Relaxed crystal structures

La2Mg5Ag3 (Cmc21), relaxed in r2SCAN+rVV10:
{"group": "Cmc2_1", "cell": {"a": 4.81, "b": 26.941, "c": 7.329}, "sites": [["La", "4a", 0, 0.0203, 0], ["La", "4a", 0, 0.3246, 0.0698], ["Mg", "4a", 0, 0.1014, 0.3627], ["Mg", "4a", 0, 0.2047, 0.8896], ["Mg", "4a", 0, 0.2126, 0.2831], ["Mg", "4a", 0, 0.3707, 0.5423], ["Mg", "4a", 0, 0.4447, 0.1822], ["Ag", "4a", 0, 0.1097, 0.7449], ["Ag", "4a", 0, 0.2691, 0.5917], ["Ag", "4a", 0, 0.4519, 0.7932]]}

LaPdGa6 (P4/mmm), relaxed in r2SCAN+rVV10:
{"group": "P4/mmm", "cell": {"a": 4.365, "c": 7.863}, "sites": [["La", "1a", 0, 0, 0], ["Pd", "1b", 0, 0, 0.5], ["Ga", "2h", 0.5, 0.5, 0.1535], ["Ga", "4i", 0, 0.5, 0.3296]]}

Ga (Cmce), relaxed in r2SCAN+rVV10:
{"group": "Cmce", "cell": {"a": 4.441, "b": 7.565, "c": 4.506}, "sites": [["Ga", "8f", 0, 0.1557, 0.0849]]}

La2Zn5Sn (Cmcm), relaxed in r2SCAN+rVV10:
{"group": "Cmcm", "cell": {"a": 4.519, "b": 16.625, "c": 9.057}, "sites": [["La", "4a", 0, 0, 0], ["La", "4c", 0, 0.2079, 0.25], ["Zn", "4c", 0, 0.3971, 0.25], ["Zn", "8f", 0, 0.1845, 0.6096], ["Zn", "8f", 0, 0.3429, 0.5131], ["Sn", "4c", 0, 0.5574, 0.25]]}

La3Pd5Si (Imma), relaxed in r2SCAN+rVV10:
{"group": "Imma", "cell": {"a": 7.429, "b": 13.148, "c": 7.64}, "sites": [["La", "4e", 0, 0.25, 0.6308], ["La", "8h", 0, 0.0493, 0.271], ["Pd", "4c", 0.25, 0.25, 0.25], ["Pd", "16j", 0.1978, 0.1076, 0.937], ["Si", "4e", 0, 0.25, 0.0365]]}

LaPtSn (P-62m), relaxed in r2SCAN+rVV10:
{"group": "P-62m", "cell": {"a": 7.649, "c": 4.188}, "sites": [["La", "3f", 0.4147, 0, 0], ["Pt", "1a", 0, 0, 0], ["Pt", "2d", "1/3", "2/3", 0.5], ["Sn", "3g", 0.7519, 0, 0.5]]}

La2Al2Ge (Cmcm), relaxed in r2SCAN+rVV10:
{"group": "Cmcm", "cell": {"a": 4.152, "b": 27.042, "c": 4.565}, "sites": [["La", "4c", 0, 0.0747, 0.25], ["La", "4c", 0, 0.7053, 0.25], ["Al", "4c", 0, 0.3813, 0.25], ["Al", "4c", 0, 0.4766, 0.25], ["Ge", "4c", 0, 0.8267, 0.25]]}

LaNiGe2 (Cmcm), relaxed in r2SCAN+rVV10:
{"group": "Cmcm", "cell": {"a": 4.308, "b": 16.798, "c": 4.224}, "sites": [["La", "4c", 0, 0.1088, 0.25], ["Ni", "4c", 0, 0.3169, 0.25], ["Ge", "4c", 0, 0.4567, 0.25], ["Ge", "4c", 0, 0.75, 0.25]]}

La2Rh3Si5 (Ibam), relaxed in r2SCAN+rVV10:
{"group": "Ibam", "cell": {"a": 10.003, "b": 11.878, "c": 5.846}, "sites": [["La", "8j", 0.2327, 0.3696, 0], ["Rh", "4a", 0, 0, 0.25], ["Rh", "8j", 0.11, 0.6385, 0], ["Si", "4b", 0.5, 0, 0.25], ["Si", "8g", 0, 0.2256, 0.25], ["Si", "8j", 0.1498, 0.1073, 0]]}
